Relaxed surfaces of TiVN (I-4m2)

Miller indices refer to the conventional cell with roughly a = 4.0 Å, c = 8.5 Å. A slab's termination, or an adsorbate's site, needn't be the most stable one. Unless it was free, the lattice is the bulk crystal's, which may come from another functional.

A (001) slab (6 N, 6 Ti and 6 V atoms, net moment 2.3 μB), relaxed in r2SCAN with the first 6 atoms held:
18
Lattice="4.0418 0 0 0 4.11 0 0 0 25.5027" pbc="T T F"
V 2.021 2.055 11.576
N 2.021 0 11.705
V 0 0 11.876
Ti 2.021 0 13.699
N 0 0 13.835
Ti 0 2.055 13.926
N 0 2.055 7.359
V 0 0 7.575
V 2.021 2.055 7.699
Ti 0 2.055 9.49
N 2.021 2.055 9.617
Ti 2.021 0 9.68
V 0 0 15.836
N 0 2.055 15.902
V 2.021 2.055 16.069
Ti 2.021 0 17.89
Ti 0 2.055 17.861
N 2.021 2.055 18.207

A (100) slab (12 N, 12 Ti and 12 V atoms, net moment 2.9 μB), relaxed in r2SCAN:
36
Lattice="4.11 0 0 0 8.4525 0 0 0 24.8045" pbc="T T F"
N 0 8.45 7.226
N 2.055 2.126 7.306
Ti 2.055 0.154 7.432
Ti 2.055 4.088 7.392
V 0 6.509 7.498
V 0 1.92 7.708
V 2.055 2.246 9.391
N 2.055 4.227 9.354
Ti 0 4.314 9.414
V 2.055 6.228 9.366
N 0 6.332 9.438
Ti 0 8.358 9.389
V 0 1.986 11.346
N 0 0.008 11.41
Ti 2.055 0.082 11.414
N 2.055 2.095 11.391
Ti 2.055 4.099 11.38
V 0 6.503 11.411
V 2.055 2.277 13.393
N 2.055 4.234 13.395
Ti 0 4.308 13.39
N 0 6.321 13.413
Ti 0 8.325 13.424
V 2.055 6.212 13.459
Ti 2.055 0.087 15.39
V 0 2.001 15.439
N 2.055 2.106 15.366
Ti 2.055 4.132 15.416
V 0 6.473 15.414
N 0 0.001 15.45
V 2.055 6.146 17.097
V 2.055 2.282 17.307
Ti 0 4.381 17.372
Ti 0 8.314 17.413
N 0 6.352 17.499
N 2.055 4.224 17.578

A (101) slab (6 N, 6 Ti and 6 V atoms, net moment 0.3 μB), relaxed in r2SCAN with the first 6 atoms held:
18
Lattice="4.11 0 0 -2.055 4.6846 0 0 0 24.6023" pbc="T T F"
V 0 4.123 10.996
N 2.055 1.205 11.841
Ti 0 1.288 11.881
V 2.055 2.98 12.69
N 0 3.096 12.746
Ti 2.055 0.211 13.606
V 2.055 1.199 7.503
N 2.055 3.019 8.096
Ti 0 3.068 8.217
V 0 0.04 9.035
N 2.055 0.159 9.14
Ti 2.055 1.998 9.98
V 0 2.4 14.615
N 0 4.154 15.538
Ti 2.055 4.281 15.492
V 2.055 1.342 16.206
N 0 1.364 16.428
Ti 0 3.06 17.177

A (110) slab (16 N, 16 Ti and 16 V atoms), relaxed in r2SCAN:
48
Lattice="5.7644 0 0 0 8.4525 0 0 0 26.2272" pbc="T T F"
N 1.322 2.097 7.602
Ti 1.026 0.156 7.787
Ti 1.616 4.037 7.787
N 5.669 4.267 8.721
N 2.737 8.378 8.72
V 0.026 6.195 8.943
V 2.615 6.451 8.943
V 2.721 1.844 8.952
V 5.687 2.349 8.954
Ti 4.338 0.054 9.987
Ti 4.067 4.139 9.987
N 4.203 2.096 10.219
N 1.321 6.323 10.436
Ti 1.189 4.264 10.466
Ti 1.452 8.382 10.466
N 5.602 0.017 11.668
V 5.601 2.002 11.703
V 2.804 2.189 11.702
N 2.803 4.174 11.667
V 2.767 6.119 11.737
V 5.637 6.526 11.736
Ti 4.371 4.323 12.939
Ti 4.034 8.321 12.939
N 1.32 2.096 13.117
N 4.203 6.322 13.11
Ti 1.152 0.097 13.288
Ti 1.489 4.095 13.288
V 2.756 1.893 14.491
V 5.65 2.299 14.491
V 5.687 6.228 14.524
V 2.719 6.416 14.525
N 5.686 4.244 14.56
N 2.72 8.401 14.56
Ti 4.334 0.037 15.761
N 4.203 2.096 15.791
Ti 4.071 4.156 15.761
N 1.32 6.323 16.008
Ti 1.185 4.28 16.24
Ti 1.456 8.365 16.241
V 5.497 1.968 17.284
V 2.908 2.224 17.284
V 2.802 6.07 17.275
V 5.6 6.575 17.274
N 5.618 0.041 17.507
N 2.786 4.152 17.507
Ti 4.497 4.383 18.441
Ti 3.907 8.264 18.44
N 4.201 6.323 18.625
